Relaxed surfaces of ThLa4Po5 (I4/m)

Miller indices refer to the conventional cell with roughly a = 10.4 Å, c = 6.6 Å. A slab's termination, or an adsorbate's site, needn't be the most stable one. Unless it was free, the lattice is the bulk crystal's, which may come from another functional.

A (001) slab (16 La, 20 Po and 4 Th atoms), relaxed in r2SCAN with the first 20 atoms held:
40
Lattice="10.4477 0 0 0 10.4477 0 0 0 25.5587" pbc="T T F"
Po 0 0 11.126
La 3.145 1.011 11.126
Po 6.274 2.13 11.126
La 9.437 3.145 11.126
Po 2.13 4.174 11.126
Th 5.224 5.224 11.126
Po 8.318 6.274 11.126
La 1.011 7.303 11.126
Po 4.174 8.318 11.126
La 7.303 9.437 11.126
Th 0 0 14.432
Po 3.094 1.05 14.432
La 6.235 2.079 14.432
Po 9.397 3.094 14.432
La 2.079 4.213 14.432
Po 5.224 5.224 14.432
La 8.369 6.235 14.432
Po 1.05 7.354 14.432
La 4.213 8.369 14.432
Po 7.354 9.397 14.432
Po 3.074 1.052 7.566
Po 9.396 3.074 7.566
Po 1.052 7.373 7.566
Po 7.373 9.396 7.566
Po 5.224 5.224 7.678
La 6.24 2.061 7.995
La 2.061 4.207 7.995
La 8.386 6.24 7.995
La 4.207 8.386 7.995
Th 0 0 8.067
Th 5.224 5.224 17.492
La 3.163 1.016 17.564
La 9.431 3.163 17.564
La 1.016 7.285 17.564
La 7.285 9.431 17.564
Po 0 0 17.881
Po 6.276 2.15 17.993
Po 2.15 4.172 17.993
Po 8.298 6.276 17.993
Po 4.172 8.298 17.993

A (130) slab (16 La, 20 Po and 4 Th atoms), relaxed in r2SCAN with the first 20 atoms held:
40
Lattice="6.6125 0 0 3.3062 16.5192 0 0 0 25.625" pbc="T T F"
La 3.306 3.303 11.125
Po 6.612 9.894 11.124
Po 3.306 13.252 11.143
Th 0 0 11.161
Po 3.306 0 11.161
Po 6.612 3.267 11.179
Po 3.306 6.626 11.197
La 6.612 6.572 11.161
La 3.306 9.947 11.16
La 6.612 13.216 11.196
Po 3.306 3.341 14.446
La 6.612 9.911 14.429
Po 3.306 16.501 14.428
La 3.306 0.036 14.464
La 6.612 3.305 14.5
Th 3.306 6.608 14.464
Po 6.612 6.608 14.464
Po 3.306 9.875 14.482
La 3.306 13.18 14.465
Po 6.612 13.233 14.501
Po 3.307 3.298 7.602
Po 6.612 6.666 7.601
Po 3.304 9.913 7.606
Po 6.613 13.164 7.62
Po 6.613 0.014 7.682
La 6.613 3.345 8.04
La 3.308 13.206 8.018
La 6.612 16.486 8.036
La 3.306 6.625 8.063
Th 6.61 9.912 8.065
La 3.306 3.262 17.585
La 6.613 6.641 17.589
La 3.305 9.921 17.607
Th 6.615 13.215 17.56
La 3.307 16.501 17.562
Po 3.306 6.594 17.943
Po 6.612 3.309 18.023
Po 6.612 9.963 18.005
Po 3.309 13.214 18.019
Po 6.613 16.461 18.024

A (100) slab (12 La, 15 Po and 3 Th atoms), relaxed in r2SCAN with the first 12 atoms held:
30
Lattice="6.6125 0 0 0 10.4477 0 0 0 30.2829" pbc="T T F"
La 3.306 3.145 11.976
La 0 6.235 13.044
Po 3.306 6.274 13.095
Po 0 9.397 14.059
La 3.306 9.437 14.11
Po 3.306 2.13 15.139
La 0 2.079 15.178
Po 0 5.224 16.189
Th 3.306 5.224 16.189
Po 3.306 8.318 17.239
La 0 8.369 17.2
Po 0 1.05 18.319
Po 0 1.08 7.683
La 3.306 1.306 8.233
Po 3.306 4.419 8.634
La 0 4.105 9.177
Po 0 7.434 9.741
La 3.306 7.277 10.13
Th 0 0.109 10.846
Po 3.306 10.415 11.069
Po 0 3.09 12.164
La 3.306 0.883 18.671
Po 3.306 4.18 19.238
La 0 4.143 19.482
La 3.306 7.351 20.228
Po 0 7.274 20.596
Th 0 0.05 21.231
Po 3.306 10.092 21.92
La 3.306 2.783 22.102
Po 0 2.987 22.694

A (110) slab (8 La, 10 Po and 2 Th atoms), relaxed in r2SCAN with the first 8 atoms held:
20
Lattice="6.6125 0 0 3.3062 7.3876 0 0 0 28.9046" pbc="T T F"
Po 3.306 4.457 12.204
La 6.612 4.449 12.268
Po 6.612 1.445 13.689
La 3.306 1.509 13.697
La 3.306 5.878 15.208
Po 6.612 5.943 15.216
La 6.612 2.938 16.637
Po 3.306 2.93 16.701
Po 3.306 5.992 7.544
La 6.612 5.747 8.201
Po 6.612 2.745 9.147
La 3.306 3.201 9.336
Th 3.306 7.243 10.617
Po 3.306 0.126 10.798
Po 3.306 7.262 18.106
Th 3.306 0.145 18.288
La 3.306 4.186 19.568
Po 6.612 4.642 19.757
La 6.612 1.641 20.704
Po 3.306 1.395 21.36
